Relaxed structures from a DFT study of Zn on Ga's site in GaP (F-43m)

They can include metastable forms and reference structures, such as a clean host or a free molecule. Learned potentials proposed many of the starting structures, and made any amorphous part.

A periodic cell (Ga127P128Zn, charge -1), relaxed in HSE06:
256
Lattice="-10.9302 10.9302 10.9302 10.9302 -10.9302 10.9302 10.9302 10.9302 -10.9302" pbc="T T T"
Ga 10.956 8.209 -8.209
Ga 8.208 10.956 -8.208
P 6.834 6.834 -6.834
P 12.296 6.825 -6.825
P 9.565 9.566 -6.841
P 6.824 12.296 -6.825
Ga 5.468 5.469 -5.469
Ga 10.934 5.463 -5.463
Ga 8.205 8.205 -5.474
Ga 5.463 10.934 -5.463
P 6.833 4.101 -4.101
P 12.297 4.095 -4.095
P 4.1 6.833 -4.101
P 9.564 6.833 -4.101
P 6.832 9.564 -4.101
P 4.095 12.297 -4.095
Ga 5.462 2.735 -2.735
Ga 10.931 2.731 -2.73
Ga 16.404 2.725 -2.725
Ga 2.735 5.463 -2.735
Ga 8.199 5.468 -2.735
Ga 13.665 5.463 -2.731
Ga 5.467 8.199 -2.735
Ga 10.932 8.198 -2.736
Ga 2.73 10.931 -2.73
Ga 8.198 10.932 -2.736
Ga 5.462 13.666 -2.731
Ga 2.725 16.405 -2.725
P 1.366 1.366 -1.366
P 6.828 1.366 -1.366
P 12.298 1.365 -1.365
P 17.771 1.365 -1.364
P 4.105 4.105 -1.366
P 9.563 4.099 -1.366
P 15.031 4.097 -1.366
P 1.366 6.828 -1.366
P 6.835 6.835 -1.367
P 12.296 6.832 -1.367
P 4.098 9.563 -1.366
P 9.565 9.565 -1.368
P 1.365 12.298 -1.365
P 6.831 12.297 -1.367
P 4.097 15.031 -1.366
P 1.364 17.772 -1.365
Zn -0.001 0 0
Ga 5.453 0 0
Ga 10.93 0 0
Ga 16.407 0 0
Ga 2.721 2.721 -0.026
Ga 8.194 2.732 -0.002
Ga 13.666 2.732 0.002
Ga 0 5.453 0
Ga 5.467 5.467 -0.004
Ga 10.93 5.465 0
Ga 2.731 8.194 -0.002
Ga 8.199 8.2 -0.001
Ga 0 10.93 0
Ga 5.465 10.93 0
Ga 2.731 13.666 0.002
Ga 0 16.408 0
P 1.366 -1.366 1.366
P 6.828 -1.366 1.366
P 12.298 -1.365 1.365
P 17.771 -1.365 1.365
P -1.367 1.366 1.367
P 4.089 1.365 1.365
P 9.562 1.365 1.365
P 15.032 1.366 1.366
P 1.364 4.089 1.365
P 6.829 4.098 1.366
P 12.297 4.099 1.366
P -1.366 6.828 1.366
P 4.097 6.829 1.366
P 9.564 6.831 1.367
P 1.365 9.562 1.365
P 6.831 9.564 1.367
P -1.365 12.298 1.365
P 4.098 12.297 1.366
P 1.366 15.033 1.366
P -1.365 17.772 1.365
Ga 5.462 -2.735 2.735
Ga 10.931 -2.731 2.731
Ga 16.404 -2.725 2.725
Ga 2.721 -0.026 2.722
Ga 8.194 -0.002 2.732
Ga 13.666 0.002 2.732
Ga -0.026 2.722 2.722
Ga 5.456 2.725 2.725
Ga 10.929 2.73 2.731
Ga 16.397 2.735 2.735
Ga -2.735 5.462 2.735
Ga 2.725 5.456 2.725
Ga 8.195 5.463 2.731
Ga 13.661 5.468 2.735
Ga -0.002 8.194 2.732
Ga 5.462 8.195 2.731
Ga 10.928 8.199 2.736
Ga -2.731 10.931 2.73
Ga 2.73 10.93 2.731
Ga 8.198 10.929 2.736
Ga 0.001 13.666 2.732
Ga 5.467 13.661 2.735
Ga -2.725 16.405 2.725
Ga 2.735 16.398 2.735
P 6.833 -4.101 4.101
P 12.297 -4.096 4.095
P 4.105 -1.366 4.105
P 9.563 -1.366 4.099
P 15.031 -1.366 4.097
P 1.364 1.365 4.089
P 6.829 1.366 4.098
P 12.297 1.366 4.099
P -1.366 4.105 4.106
P 4.096 4.096 4.096
P 9.563 4.095 4.096
P 15.027 4.101 4.101
P -4.101 6.833 4.101
P 1.366 6.829 4.098
P 6.829 6.83 4.097
P 12.296 6.833 4.101
P -1.367 9.563 4.099
P 4.095 9.563 4.095
P 9.564 9.564 4.102
P -4.096 12.297 4.095
P 1.366 12.297 4.099
P 6.832 12.296 4.101
P -1.366 15.031 4.098
P 4.1 15.027 4.101
Ga 5.468 -5.469 5.469
Ga 10.934 -5.463 5.463
Ga 2.735 -2.735 5.463
Ga 8.199 -2.735 5.468
Ga 13.665 -2.731 5.463
Ga 0 0 5.454
Ga 5.467 -0.004 5.467
Ga 10.93 0 5.465
Ga -2.736 2.735 5.463
Ga 2.725 2.725 5.456
Ga 8.195 2.731 5.463
Ga 13.661 2.735 5.468
Ga -5.469 5.469 5.469
Ga -0.004 5.467 5.467
Ga 5.461 5.461 5.462
Ga 10.926 5.463 5.463
Ga -2.736 8.199 5.468
Ga 2.731 8.195 5.463
Ga 8.195 8.195 5.468
Ga -5.463 10.934 5.463
Ga 0 10.93 5.465
Ga 5.463 10.926 5.463
Ga -2.731 13.665 5.463
Ga 2.735 13.661 5.468
P 6.834 -6.834 6.834
P 12.296 -6.825 6.825
P 4.1 -4.101 6.833
P 9.564 -4.101 6.833
P 1.366 -1.366 6.828
P 6.835 -1.367 6.835
P 12.296 -1.367 6.832
P -1.366 1.366 6.828
P 4.097 1.366 6.829
P 9.564 1.367 6.832
P -4.101 4.101 6.833
P 1.366 4.098 6.829
P 6.829 4.097 6.83
P 12.296 4.101 6.833
P -6.835 6.834 6.834
P -1.367 6.835 6.835
P 4.097 6.83 6.83
P 9.564 6.825 6.825
P -4.101 9.564 6.833
P 1.366 9.564 6.832
P 6.825 9.564 6.825
P -6.825 12.296 6.825
P -1.367 12.297 6.832
P 4.101 12.296 6.833
Ga 10.956 -8.209 8.209
Ga 8.205 -5.475 8.205
Ga 5.467 -2.735 8.2
Ga 10.932 -2.736 8.199
Ga 2.731 -0.002 8.194
Ga 8.199 -0.001 8.2
Ga -0.002 2.732 8.194
Ga 5.462 2.731 8.195
Ga 10.928 2.736 8.199
Ga -2.736 5.468 8.199
Ga 2.731 5.463 8.195
Ga 8.195 5.468 8.195
Ga -5.475 8.205 8.205
Ga -0.001 8.2 8.2
Ga 5.467 8.195 8.195
Ga 10.904 8.209 8.209
Ga -2.736 10.932 8.199
Ga 2.736 10.929 8.199
Ga 8.209 10.905 8.209
Ga -8.209 10.956 8.208
P 9.565 -6.842 9.566
P 6.833 -4.101 9.564
P 4.099 -1.366 9.564
P 9.565 -1.368 9.565
P 1.365 1.365 9.563
P 6.831 1.367 9.564
P -1.367 4.099 9.563
P 4.095 4.095 9.564
P 9.564 4.103 9.564
P -4.102 6.833 9.565
P 1.367 6.832 9.564
P 6.825 6.825 9.564
P -6.842 9.566 9.565
P -1.368 9.565 9.565
P 4.102 9.564 9.564
P 9.564 9.564 9.564
Ga 5.463 -5.463 10.934
Ga 2.73 -2.73 10.931
Ga 8.198 -2.736 10.932
Ga 0 0 10.93
Ga 5.465 0 10.93
Ga -2.731 2.731 10.931
Ga 2.73 2.73 10.93
Ga 8.198 2.736 10.929
Ga -5.464 5.463 10.934
Ga 0 5.465 10.93
Ga 5.463 5.463 10.927
Ga -2.737 8.199 10.932
Ga 2.736 8.198 10.929
Ga 8.209 8.209 10.904
Ga 8.208 -8.209 10.957
Ga -8.209 8.209 10.956
P 6.825 -6.825 12.296
P 4.095 -4.095 12.297
P 1.365 -1.365 12.298
P 6.831 -1.367 12.297
P -1.365 1.365 12.298
P 4.099 1.366 12.297
P -4.096 4.096 12.297
P 1.366 4.099 12.297
P 6.832 4.101 12.296
P -6.825 6.825 12.296
P -1.367 6.832 12.297
P 4.101 6.833 12.296
Ga 5.462 -2.731 13.666
Ga 2.731 0.002 13.666
Ga 0.001 2.732 13.666
Ga 5.467 2.735 13.661
Ga -2.731 5.463 13.666
Ga 2.735 5.467 13.661
P 4.097 -1.366 15.031
P 1.366 1.366 15.033
P -1.366 4.098 15.032
P 4.1 4.101 15.027
Ga 2.725 -2.725 16.405
Ga 0 0 16.407
Ga -2.726 2.725 16.405
Ga 2.735 2.735 16.398
P 1.365 -1.365 17.772
P -1.365 1.365 17.772

A periodic cell (Ga127P128Zn, charge -1), relaxed in DD-r2SCAN (10.7% exact exchange):
256
Lattice="-10.8878 10.8878 10.8878 10.8878 -10.8878 10.8878 10.8878 10.8878 -10.8878" pbc="T T T"
Ga 10.913 8.178 -8.178
Ga 8.177 10.914 -8.178
P 6.807 6.808 -6.807
P 12.248 6.799 -6.799
P 9.528 9.529 -6.815
P 6.799 12.248 -6.799
Ga 8.173 8.173 -5.453
Ga 5.447 5.447 -5.447
Ga 10.891 5.442 -5.442
Ga 5.442 10.892 -5.442
P 6.806 4.085 -4.084
P 12.249 4.08 -4.079
P 4.084 6.807 -4.084
P 9.527 6.806 -4.085
P 6.806 9.527 -4.085
P 4.079 12.249 -4.079
Ga 5.44 2.724 -2.724
Ga 10.888 2.72 -2.72
Ga 16.34 2.715 -2.714
Ga 2.724 5.441 -2.724
Ga 8.167 5.446 -2.724
Ga 13.612 5.442 -2.72
Ga 5.446 8.167 -2.724
Ga 10.889 8.167 -2.725
Ga 2.719 10.889 -2.72
Ga 8.166 10.889 -2.725
Ga 5.441 13.612 -2.72
Ga 2.714 16.341 -2.714
P 1.357 1.358 -1.358
P 6.801 1.361 -1.361
P 12.25 1.36 -1.359
P 17.702 1.359 -1.359
P 4.088 4.089 -1.36
P 9.526 4.083 -1.361
P 14.973 4.082 -1.36
P 1.36 6.801 -1.361
P 6.808 6.808 -1.361
P 12.248 6.805 -1.361
P 4.082 9.526 -1.361
P 9.527 9.528 -1.362
P 6.804 12.249 -1.361
P 1.359 12.25 -1.359
P 4.081 14.973 -1.36
P 1.359 17.703 -1.359
Zn -0.001 0 0
Ga 5.431 0 0
Ga 10.887 0 0
Ga 16.343 0 0
Ga 2.709 2.71 -0.025
Ga 8.162 2.721 -0.001
Ga 13.613 2.721 0.002
Ga -0.001 5.432 0
Ga 5.445 5.445 -0.003
Ga 10.887 5.444 0
Ga 2.721 8.162 -0.001
Ga 8.167 8.168 0
Ga -0.001 10.888 0
Ga 5.443 10.888 0
Ga 2.721 13.613 0.002
Ga -0.001 16.344 0
P 1.357 -1.358 1.358
P 6.801 -1.361 1.361
P 12.25 -1.36 1.36
P 17.702 -1.359 1.36
P -1.359 1.358 1.358
P 4.072 1.359 1.36
P 9.525 1.36 1.36
P 14.974 1.361 1.361
P 1.359 4.073 1.36
P 6.802 4.082 1.361
P 12.249 4.083 1.361
P -1.361 6.801 1.361
P 4.081 6.803 1.361
P 9.526 6.805 1.362
P 1.359 9.525 1.36
P 6.804 9.527 1.362
P 4.082 12.249 1.361
P -1.36 12.25 1.36
P 1.36 14.974 1.361
P -1.36 17.703 1.36
Ga 5.44 -2.724 2.725
Ga 10.888 -2.72 2.72
Ga 16.34 -2.715 2.715
Ga 2.709 -0.026 2.71
Ga 8.162 -0.002 2.722
Ga 13.613 0.002 2.722
Ga -0.026 2.71 2.71
Ga 5.434 2.715 2.715
Ga 10.887 2.72 2.72
Ga 16.334 2.724 2.725
Ga -2.725 5.441 2.725
Ga 2.714 5.435 2.715
Ga 8.163 5.442 2.721
Ga 13.608 5.446 2.725
Ga -0.002 8.162 2.722
Ga 5.441 8.163 2.721
Ga 10.886 8.167 2.726
Ga -2.721 10.889 2.72
Ga 2.719 10.887 2.72
Ga 8.166 10.886 2.726
Ga 0.001 13.613 2.722
Ga 5.446 13.608 2.725
Ga -2.715 16.341 2.715
Ga 2.724 16.335 2.725
P 6.806 -4.085 4.085
P 12.249 -4.08 4.08
P 4.088 -1.36 4.089
P 9.526 -1.361 4.083
P 14.973 -1.36 4.082
P 1.359 1.359 4.073
P 6.802 1.36 4.082
P 12.249 1.361 4.083
P -1.361 4.089 4.089
P 4.08 4.08 4.081
P 9.526 4.08 4.08
P 14.968 4.085 4.085
P -4.085 6.807 4.085
P 1.36 6.803 4.082
P 6.803 6.803 4.081
P 12.248 6.806 4.086
P -1.362 9.526 4.083
P 4.079 9.526 4.08
P 9.526 9.527 4.087
P -4.08 12.249 4.08
P 1.36 12.249 4.083
P 6.806 12.248 4.086
P -1.361 14.973 4.082
P 4.084 14.969 4.085
Ga 5.447 -5.447 5.448
Ga 10.891 -5.442 5.443
Ga 2.724 -2.724 5.441
Ga 8.167 -2.724 5.447
Ga 13.612 -2.72 5.442
Ga -0.001 0 5.432
Ga 5.445 -0.004 5.446
Ga 10.887 0 5.444
Ga -2.725 2.724 5.441
Ga 2.714 2.715 5.435
Ga 8.163 2.72 5.442
Ga 13.608 2.725 5.447
Ga -5.448 5.447 5.448
Ga -0.004 5.445 5.446
Ga 5.44 5.44 5.441
Ga 10.883 5.442 5.443
Ga -2.725 8.167 5.447
Ga 2.72 8.163 5.442
Ga 8.163 8.163 5.447
Ga -5.443 10.892 5.443
Ga -0.001 10.888 5.444
Ga 5.442 10.884 5.443
Ga -2.721 13.612 5.442
Ga 2.724 13.608 5.447
P 6.807 -6.808 6.808
P 12.248 -6.799 6.8
P 4.084 -4.085 6.807
P 9.527 -4.085 6.807
P 1.36 -1.361 6.802
P 6.808 -1.362 6.809
P 12.248 -1.362 6.805
P -1.362 1.361 6.802
P 4.081 1.36 6.803
P 9.526 1.362 6.805
P -4.085 4.085 6.807
P 1.36 4.082 6.803
P 6.803 4.081 6.804
P 12.248 4.085 6.807
P -6.808 6.808 6.808
P -1.362 6.808 6.809
P 4.081 6.803 6.804
P 9.527 6.799 6.8
P -4.086 9.527 6.807
P 1.361 9.527 6.805
P 6.799 9.527 6.8
P -6.8 12.248 6.8
P -1.362 12.249 6.805
P 4.085 12.248 6.807
Ga 10.913 -8.178 8.178
Ga 8.173 -5.453 8.174
Ga 5.446 -2.724 8.168
Ga 10.889 -2.726 8.167
Ga 2.721 -0.002 8.163
Ga 8.167 -0.001 8.168
Ga -0.002 2.721 8.163
Ga 5.441 2.72 8.164
Ga 10.886 2.726 8.167
Ga -2.725 5.446 8.168
Ga 2.72 5.442 8.164
Ga 8.163 5.447 8.164
Ga -5.454 8.173 8.174
Ga -0.001 8.168 8.168
Ga 5.446 8.163 8.164
Ga 10.861 8.178 8.178
Ga -8.179 10.914 8.178
Ga -2.726 10.889 8.167
Ga 2.725 10.886 8.167
Ga 8.177 10.862 8.178
P 9.528 -6.815 9.529
P 6.806 -4.085 9.528
P 4.082 -1.361 9.527
P 9.527 -1.362 9.528
P 1.359 1.36 9.526
P 6.804 1.362 9.527
P -1.362 4.083 9.527
P 4.079 4.08 9.527
P 9.526 4.087 9.527
P -4.086 6.806 9.528
P 1.361 6.805 9.527
P 6.799 6.799 9.528
P -6.816 9.529 9.529
P -1.363 9.528 9.528
P 4.086 9.527 9.527
P 9.529 9.53 9.53
Ga 8.177 -8.178 10.914
Ga 5.442 -5.442 10.892
Ga 2.719 -2.72 10.889
Ga 8.166 -2.726 10.89
Ga -0.001 0 10.888
Ga 5.443 0 10.888
Ga -2.721 2.72 10.889
Ga 2.719 2.72 10.888
Ga 8.166 2.726 10.887
Ga -5.443 5.442 10.892
Ga -0.001 5.444 10.888
Ga 5.442 5.442 10.884
Ga -8.179 8.178 10.914
Ga -2.726 8.167 10.89
Ga 2.725 8.167 10.887
Ga 8.177 8.178 10.862
P 6.799 -6.799 12.249
P 4.079 -4.08 12.25
P 6.804 -1.362 12.249
P 4.082 1.361 12.25
P -4.08 4.08 12.25
P 1.36 4.083 12.25
P 6.806 4.085 12.249
P -6.8 6.799 12.249
P -1.362 6.805 12.249
P 4.085 6.806 12.249
P 1.359 -1.36 12.251
P -1.36 1.36 12.251
Ga 5.441 -2.72 13.613
Ga 2.721 0.002 13.614
Ga 0.001 2.721 13.614
Ga 5.446 2.725 13.609
Ga -2.721 5.442 13.613
Ga 2.724 5.446 13.609
P 4.081 -1.36 14.974
P 1.36 1.361 14.975
P -1.361 4.082 14.974
P 4.084 4.085 14.969
Ga 2.714 -2.715 16.341
Ga -0.001 0 16.344
Ga -2.715 2.715 16.341
Ga 2.724 2.724 16.335
P 1.359 -1.359 17.703
P -1.36 1.359 17.703

A periodic cell (Ga127P128Zn, charge -1), relaxed in r2SCAN:
256
Lattice="-10.9039 10.9039 10.9039 10.9039 -10.9039 10.9039 10.9039 10.9039 -10.9039" pbc="T T T"
Ga 10.929 8.191 -8.19
Ga 8.19 10.93 -8.19
P 6.817 6.818 -6.817
P 12.266 6.81 -6.809
P 9.542 9.543 -6.825
P 6.809 12.266 -6.809
Ga 5.455 5.456 -5.455
Ga 10.907 5.451 -5.45
Ga 8.185 8.185 -5.461
Ga 5.45 10.908 -5.45
P 6.816 4.091 -4.09
P 12.267 4.086 -4.085
P 4.09 6.817 -4.09
P 9.541 6.816 -4.091
P 6.816 9.541 -4.091
P 4.085 12.267 -4.085
Ga 5.448 2.729 -2.728
Ga 10.904 2.724 -2.724
Ga 16.365 2.718 -2.718
Ga 2.728 5.449 -2.728
Ga 13.632 5.449 -2.724
Ga 8.179 5.454 -2.728
Ga 5.454 8.18 -2.728
Ga 10.905 8.179 -2.729
Ga 2.724 10.905 -2.724
Ga 8.178 10.905 -2.729
Ga 5.449 13.632 -2.724
Ga 2.718 16.365 -2.718
P 1.356 1.357 -1.357
P 6.811 1.363 -1.363
P 12.268 1.362 -1.361
P 17.729 1.361 -1.361
P 4.093 4.094 -1.362
P 9.54 4.089 -1.363
P 14.995 4.088 -1.362
P 1.362 6.811 -1.363
P 6.817 6.818 -1.363
P 12.266 6.815 -1.363
P 4.088 9.54 -1.363
P 9.541 9.542 -1.364
P 1.361 12.268 -1.362
P 6.814 12.267 -1.363
P 4.087 14.995 -1.362
P 1.361 17.729 -1.361
Zn -0.001 0 0
Ga 5.439 0 0
Ga 10.903 0 0
Ga 16.367 0 0
Ga 2.712 2.713 -0.026
Ga 8.174 2.725 -0.001
Ga 13.633 2.725 0.002
Ga -0.001 5.44 0
Ga 5.453 5.453 -0.004
Ga 10.903 5.452 0
Ga 2.725 8.174 -0.001
Ga 8.179 8.18 0
Ga -0.001 10.904 0
Ga 5.451 10.904 0
Ga 2.725 13.634 0.002
Ga -0.001 16.368 0
P 1.356 -1.357 1.357
P 6.811 -1.363 1.363
P 12.268 -1.362 1.362
P 17.729 -1.361 1.362
P -1.358 1.357 1.358
P 4.078 1.361 1.362
P 9.539 1.362 1.362
P 14.996 1.363 1.363
P 1.361 4.078 1.362
P 6.812 4.088 1.363
P 12.267 4.089 1.363
P -1.363 6.811 1.363
P 4.087 6.812 1.363
P 9.54 6.815 1.364
P 1.361 9.539 1.362
P 6.814 9.541 1.364
P -1.362 12.268 1.362
P 4.088 12.267 1.363
P 1.362 14.997 1.363
P -1.362 17.729 1.362
Ga 5.448 -2.728 2.729
Ga 10.904 -2.724 2.725
Ga 16.365 -2.718 2.719
Ga 2.713 -0.026 2.714
Ga 8.174 -0.002 2.726
Ga 13.633 0.002 2.726
Ga -0.027 2.713 2.714
Ga 5.442 2.719 2.719
Ga 10.903 2.724 2.725
Ga 16.358 2.729 2.729
Ga -2.729 5.449 2.729
Ga 2.718 5.443 2.719
Ga 8.175 5.45 2.725
Ga 13.628 5.454 2.729
Ga -0.002 8.174 2.725
Ga 5.449 8.175 2.725
Ga 10.902 8.179 2.73
Ga -2.725 10.905 2.725
Ga 2.724 10.903 2.725
Ga 8.178 10.902 2.73
Ga 0.001 13.633 2.726
Ga 5.454 13.628 2.729
Ga -2.719 16.365 2.719
Ga 2.728 16.359 2.729
P 6.816 -4.091 4.091
P 12.267 -4.086 4.086
P 4.093 -1.362 4.094
P 9.54 -1.363 4.089
P 14.995 -1.362 4.088
P 1.361 1.361 4.079
P 6.812 1.362 4.088
P 12.267 1.363 4.089
P -1.363 4.094 4.094
P 4.086 4.086 4.087
P 9.54 4.086 4.086
P 14.99 4.091 4.091
P -4.091 6.817 4.091
P 1.362 6.812 4.088
P 6.813 6.813 4.087
P 12.266 6.816 4.092
P -1.364 9.54 4.089
P 4.085 9.54 4.086
P 9.54 9.541 4.093
P -4.086 12.267 4.086
P 1.362 12.267 4.089
P 6.816 12.266 4.092
P -1.363 14.995 4.088
P 4.09 14.991 4.091
Ga 2.728 -2.728 5.45
Ga 13.632 -2.724 5.45
Ga -0.001 0 5.441
Ga -2.729 2.729 5.449
Ga 2.718 2.719 5.443
Ga 8.175 2.724 5.45
Ga 5.448 5.448 5.449
Ga 2.724 8.175 5.45
Ga -2.725 13.632 5.45
Ga 5.455 -5.456 5.456
Ga 10.907 -5.451 5.451
Ga 8.179 -2.729 5.455
Ga 5.453 -0.004 5.454
Ga 10.903 0 5.452
Ga 13.628 2.729 5.455
Ga -5.456 5.455 5.456
Ga -0.005 5.453 5.454
Ga 10.899 5.451 5.451
Ga -2.729 8.179 5.455
Ga 8.175 8.175 5.455
Ga -5.451 10.908 5.451
Ga -0.001 10.904 5.452
Ga 5.45 10.9 5.451
Ga 2.728 13.628 5.455
P 6.817 -6.818 6.818
P 12.266 -6.81 6.81
P 4.09 -4.091 6.817
P 9.541 -4.091 6.817
P 1.362 -1.363 6.812
P 6.817 -1.363 6.818
P 12.266 -1.364 6.815
P -1.363 1.363 6.812
P 4.087 1.362 6.813
P 9.54 1.364 6.815
P -4.091 4.091 6.817
P 1.362 4.088 6.813
P 6.813 4.087 6.814
P 12.266 4.091 6.817
P -6.818 6.818 6.818
P -1.364 6.818 6.818
P 4.087 6.813 6.814
P 9.541 6.81 6.81
P -4.092 9.541 6.817
P 1.363 9.541 6.815
P 6.809 9.542 6.81
P -6.81 12.266 6.81
P -1.364 12.267 6.815
P 4.091 12.266 6.817
Ga 10.929 -8.191 8.191
Ga 8.185 -5.461 8.186
Ga 5.454 -2.729 8.18
Ga 10.905 -2.73 8.179
Ga 2.725 -0.002 8.175
Ga 8.179 -0.001 8.18
Ga -0.002 2.725 8.175
Ga 5.449 2.724 8.176
Ga 10.902 2.73 8.179
Ga 2.724 5.45 8.176
Ga -2.729 5.454 8.18
Ga 8.175 5.455 8.176
Ga -5.462 8.185 8.186
Ga -0.001 8.18 8.18
Ga 5.454 8.175 8.176
Ga 10.877 8.191 8.191
Ga -8.191 10.93 8.191
Ga -2.73 10.906 8.179
Ga 2.729 10.902 8.179
Ga 8.19 10.878 8.191
P 9.542 -6.825 9.543
P 6.816 -4.091 9.542
P 4.088 -1.363 9.541
P 9.541 -1.365 9.542
P 1.361 1.362 9.54
P 6.814 1.364 9.541
P -1.364 4.089 9.541
P 4.085 4.086 9.541
P 9.54 4.093 9.541
P -4.092 6.816 9.542
P 1.363 6.815 9.541
P 6.809 6.81 9.542
P -6.826 9.543 9.543
P -1.365 9.542 9.542
P 4.092 9.541 9.541
P 9.546 9.547 9.547
Ga 8.19 -8.191 10.93
Ga 5.45 -5.451 10.908
Ga 2.724 -2.724 10.905
Ga 8.178 -2.73 10.906
Ga -0.001 0 10.904
Ga 5.451 0 10.904
Ga -2.725 2.724 10.905
Ga 2.724 2.724 10.904
Ga 8.178 2.73 10.903
Ga -5.451 5.451 10.908
Ga -0.001 5.452 10.904
Ga 5.45 5.451 10.9
Ga -8.191 8.191 10.93
Ga -2.73 8.179 10.906
Ga 2.729 8.179 10.903
Ga 8.19 8.191 10.878
P 6.809 -6.81 12.267
P 4.085 -4.086 12.268
P 1.361 -1.362 12.269
P 6.814 -1.364 12.267
P -1.363 1.362 12.269
P 4.088 1.363 12.268
P -4.086 4.086 12.268
P 1.362 4.089 12.268
P 6.816 4.091 12.267
P -6.811 6.81 12.267
P -1.364 6.815 12.267
P 4.091 6.816 12.267
Ga 5.449 -2.724 13.633
Ga 2.725 0.002 13.634
Ga 0.001 2.725 13.634
Ga 5.454 2.729 13.629
Ga -2.725 5.45 13.633
Ga 2.728 5.454 13.629
P 4.087 -1.362 14.996
P 1.362 1.363 14.997
P -1.363 4.088 14.996
P 4.09 4.091 14.991
Ga 2.718 -2.718 16.366
Ga -0.001 0 16.368
Ga -2.719 2.719 16.366
Ga 2.728 2.729 16.359
P 1.361 -1.361 17.73
P -1.362 1.361 17.73
